Relaxed crystal structures

Mn2Ti3O8 (C2/m), relaxed in HSE06:
{"group": "C2/m", "cell": {"a": 10.558, "b": 5.962, "c": 4.979, "beta": 111.14}, "sites": [["Mn", "4i", 0.2795, 0, 0.8446], ["Ti", "2a", 0, 0, 0], ["Ti", "4h", 0, 0.2664, 0.5], ["O", "4i", 0.1036, 0, 0.4124], ["O", "4i", 0.3959, 0, 0.5688], ["O", "8j", 0.1109, 0.2241, 0.9014]]}

MnGa2O4 (Fd-3m), relaxed in HSE06:
{"group": "Fd-3m", "origin": 2, "cell": {"a": 8.441}, "sites": [["Mn", "8a", 0.125, 0.125, 0.125], ["Ga", "16d", 0.5, 0.5, 0.5], ["O", "32e", 0.264, 0.264, 0.264]]}

CrTi2O5 (C2/c), relaxed in HSE06:
{"group": "C2/c", "cell": {"a": 10.221, "b": 5.006, "c": 7.017, "beta": 111.72}, "sites": [["Cr", "4a", 0, 0, 0], ["Ti", "8f", 0.134, 0.4928, 0.226], ["O", "4e", 0, 0.1965, 0.25], ["O", "8f", 0.0788, 0.3395, 0.9457], ["O", "8f", 0.1877, 0.1523, 0.6556]]}
